Relaxed surfaces of PtZn3 (I4/mmm)

Miller indices refer to the conventional cell with roughly a = 3.8 Å, c = 7.9 Å. A slab's termination, or an adsorbate's site, needn't be the most stable one. Unless it was free, the lattice is the bulk crystal's, which may come from another functional.

A (112) slab (7 Pt and 21 Zn atoms), relaxed in r2SCAN:
28
Lattice="4.7812 0 0 0 5.2896 0 0 0 27.4398" pbc="T T F"
Zn 1.528 0 6.97
Zn 3.921 1.352 7.015
Zn 3.921 3.938 7.015
Pt 1.54 2.645 7.257
Pt 0.062 0 9.335
Zn 2.448 1.293 9.316
Zn 0.009 2.645 9.326
Zn 2.448 3.997 9.316
Zn 3.344 0 11.521
Zn 0.953 1.328 11.52
Pt 3.338 2.645 11.526
Zn 0.953 3.962 11.52
Pt 1.855 0 13.72
Zn 4.246 1.321 13.72
Zn 1.855 2.645 13.72
Zn 4.246 3.969 13.72
Zn 0.367 0 15.919
Zn 2.757 1.328 15.92
Pt 0.372 2.645 15.914
Zn 2.757 3.962 15.92
Pt 3.648 0 18.105
Zn 1.263 1.293 18.124
Zn 3.701 2.645 18.113
Zn 1.263 3.997 18.124
Pt 2.17 2.645 20.183
Zn 4.571 1.352 20.425
Zn 4.571 3.938 20.425
Zn 2.182 0 20.47

A (110) slab (12 Pt and 36 Zn atoms), relaxed in r2SCAN:
48
Lattice="5.2896 0 0 0 7.9662 0 0 0 30.0887" pbc="T T F"
Zn 1.322 5.975 7.293
Zn 3.967 5.975 7.293
Zn 2.645 0.075 8.28
Zn 0 3.908 8.28
Pt 2.645 4.092 8.514
Pt 0 7.857 8.514
Zn 1.322 1.992 9.48
Zn 3.967 1.992 9.48
Zn 1.322 5.975 9.885
Zn 3.967 5.975 9.885
Zn 0 0.123 11.072
Zn 2.645 3.86 11.072
Pt 0 4.007 11.094
Pt 2.645 7.943 11.094
Zn 1.322 1.992 12.351
Zn 3.967 1.992 12.351
Zn 1.322 5.975 12.442
Zn 3.967 5.975 12.442
Zn 2.645 0.018 13.728
Zn 0 3.965 13.728
Pt 2.645 3.985 13.713
Pt 0 7.965 13.713
Zn 1.322 1.992 15.026
Zn 3.967 1.992 15.026
Zn 1.322 5.975 15.063
Zn 3.967 5.975 15.063
Pt 2.645 0.001 16.376
Pt 0 3.982 16.376
Zn 2.645 4.001 16.361
Zn 0 7.948 16.361
Zn 1.322 1.992 17.647
Zn 3.967 1.992 17.647
Zn 1.322 5.975 17.738
Zn 3.967 5.975 17.738
Pt 0 0.024 18.995
Pt 2.645 3.959 18.995
Zn 0 4.106 19.017
Zn 2.645 7.843 19.017
Zn 1.322 1.992 20.204
Zn 3.967 1.992 20.204
Zn 1.322 5.975 20.608
Zn 3.967 5.975 20.608
Pt 2.645 0.109 21.575
Pt 0 3.874 21.575
Zn 2.645 4.058 21.809
Zn 0 7.891 21.809
Zn 1.322 1.992 22.796
Zn 3.967 1.992 22.796

A (101) slab (10 Pt and 30 Zn atoms), relaxed in r2SCAN:
40
Lattice="4.7812 0 0 -1.8552 6.8846 0 0 0 31.1484" pbc="T T F"
Zn 1.438 5.481 7.367
Zn 2.529 3.042 8.001
Zn -0.921 6.436 7.978
Pt 3.32 0.667 8.814
Pt 0.018 4.025 8.862
Zn 0.912 1.639 9.428
Zn 2.446 5.061 9.71
Zn 3.355 2.618 10.541
Zn 0.074 6.091 10.502
Zn 4.294 0.248 11.329
Zn 0.96 3.614 11.34
Pt 1.874 1.217 12.178
Pt 3.361 4.687 12.191
Zn 0.96 5.683 13.03
Zn -0.511 2.25 13.052
Zn 1.88 3.264 13.872
Zn -1.445 6.711 13.882
Zn 2.793 0.843 14.731
Zn -0.526 4.289 14.733
Pt 0.392 1.865 15.574
Pt 1.855 5.308 15.574
Zn 2.773 2.887 16.418
Zn -0.545 6.327 16.416
Zn 3.686 0.467 17.276
Zn 0.374 3.904 17.266
Zn 1.296 1.481 18.097
Zn 2.75 4.932 18.119
Pt 3.692 2.514 18.97
Pt 0.35 5.928 18.957
Zn 4.606 0.116 19.808
Zn 1.272 3.483 19.819
Zn 2.211 1.113 20.607
Zn -1.145 4.524 20.646
Zn 1.265 5.554 21.439
Zn -0.128 2.092 21.721
Pt 2.245 3.064 22.334
Pt -1.089 6.59 22.286
Zn 3.037 0.688 23.147
Zn -0.15 4.179 23.17
Zn 2.273 5.134 23.781

A (213) slab (16 Pt and 48 Zn atoms), relaxed in r2SCAN:
64
Lattice="4.7812 0 0 -1.8552 16.4692 0 0 0 25.5425" pbc="T T F"
Zn 1.342 16.178 7.287
Zn 0.887 0.883 7.555
Zn 2.555 9.036 7.658
Pt 3.32 2.099 8.029
Zn 0.943 3.347 8.058
Pt 0.112 10.274 8.057
Zn 2.459 11.534 8.072
Zn 3.334 4.666 8.292
Zn 0.015 12.81 8.284
Zn 0.932 5.808 8.729
Zn 2.421 14.053 8.695
Pt 3.286 7.079 9.233
Pt -0.024 15.225 9.187
Zn 0.888 8.241 9.458
Zn 4.283 0.075 9.64
Zn 1.875 1.33 10.021
Zn 3.378 9.624 10.05
Zn 4.294 2.685 10.335
Zn 0.98 10.899 10.375
Pt 1.895 3.882 10.677
Pt 3.338 12.175 10.682
Zn -0.52 5.192 10.936
Zn 0.948 13.422 10.918
Zn 1.833 6.416 11.302
Zn -1.467 14.709 11.327
Zn -0.532 7.732 11.706
Zn 0.926 15.957 11.706
Pt 1.848 8.937 12.042
Pt 0.404 0.789 12.126
Zn 2.786 2.028 12.444
Zn -0.534 10.265 12.455
Zn 0.383 3.373 12.761
Zn 1.865 11.517 12.782
Zn 2.781 4.626 13.087
Zn -0.538 12.862 13.098
Pt 1.844 14.101 13.417
Pt 0.399 5.954 13.5
Zn 2.78 7.159 13.837
Zn -0.534 15.403 13.837
Zn 3.714 0.182 14.215
Zn 0.414 8.475 14.24
Zn 1.3 1.469 14.625
Zn 2.767 9.699 14.606
Pt 3.691 2.715 14.861
Pt 0.353 11.009 14.866
Zn 1.267 3.992 15.167
Zn 2.735 12.206 15.207
Zn 3.651 5.267 15.492
Zn 0.373 13.561 15.521
Zn 2.745 14.816 15.902
Zn 1.36 6.65 16.085
Pt 3.743 7.812 16.309
Pt 0.417 16.135 16.355
Zn 4.607 0.837 16.848
Zn 1.315 9.083 16.814
Zn 2.233 2.081 17.259
Zn -1.086 10.225 17.251
Zn -0.211 3.357 17.47
Pt 2.135 4.617 17.486
Zn 1.305 11.544 17.484
Pt -1.073 12.792 17.514
Zn -0.308 5.855 17.885
Zn 1.36 14.007 17.988
Zn -0.949 15.182 18.256
